Relaxed structures: Ti2CTe2

In Ti2CTe2, a fraction x of the Te atoms was replaced by Se. Every composition used one cell of 10 atoms with 4 of these sites, and the atoms and the lattice relaxed.

Ti2CTe2 (Fmmm), relaxed in rev-vdW-DF2 (Quantum ESPRESSO):
{"group": "Fmmm", "cell": {"a": 5.847, "b": 5.848, "c": 13.081}, "sites": [["C", "4b", 0, 0, 0.5], ["Te", "8i", 0, 0, 0.15], ["Ti", "8e", 0.25, 0.25, 0]]}

Ti2CTe2 (Fmmm), relaxed in optB88-vdW (CP2K):
{"group": "Fmmm", "cell": {"a": 5.886, "b": 5.887, "c": 13.448}, "sites": [["C", "4b", 0, 0, 0.5], ["Te", "8i", 0, 0, 0.1465], ["Ti", "8e", 0.25, 0.25, 0]]}

Ti4C2Te3Se (Amm2), relaxed in optB88-vdW (CP2K):
{"group": "Amm2", "cell": {"a": 5.875, "b": 5.873, "c": 13.108}, "sites": [["C", "2a", 0, 0, 0.503], ["C", "2b", 0.5, 0, 0.0032], ["Se", "2b", 0.5, 0, 0.6294], ["Te", "2a", 0, 0, 0.1503], ["Te", "2a", 0, 0, 0.8517], ["Te", "2b", 0.5, 0, 0.3489], ["Ti", "8f", 0.252, 0.2482, 0.5034]]}

Ti2CTeSe (Cmcm), relaxed in optB88-vdW (CP2K):
{"group": "Cmcm", "cell": {"a": 5.845, "b": 12.8, "c": 5.868}, "sites": [["C", "4c", 0, 0.2504, 0.25], ["Se", "4c", 0, 0.119, 0.75], ["Te", "4c", 0, 0.4055, 0.75], ["Ti", "8d", 0.25, 0.25, 0]]}

Ti4C2TeSe3 (Amm2), relaxed in optB88-vdW (CP2K):
{"group": "Amm2", "cell": {"a": 5.844, "b": 5.841, "c": 12.243}, "sites": [["C", "2a", 0, 0, 0.5036], ["C", "2b", 0.5, 0, 0.0039], ["Se", "2a", 0, 0, 0.1407], ["Se", "2a", 0, 0, 0.8607], ["Se", "2b", 0.5, 0, 0.6366], ["Te", "2b", 0.5, 0, 0.3398], ["Ti", "8f", 0.2478, 0.248, 0.0037]]}

Ti2CSe2 (I4/mmm), relaxed in rev-vdW-DF2 (Quantum ESPRESSO):
{"group": "I4/mmm", "cell": {"a": 4.098, "c": 11.526}, "sites": [["C", "2b", 0, 0, 0.5], ["Se", "4e", 0, 0, 0.1467], ["Ti", "4c", 0, 0.5, 0]]}

Ti2CSe2 (I4/mmm), relaxed in optB88-vdW (CP2K):
{"group": "I4/mmm", "cell": {"a": 4.118, "c": 11.703}, "sites": [["C", "2b", 0, 0, 0.5], ["Se", "4e", 0, 0, 0.1456], ["Ti", "4c", 0, 0.5, 0]]}
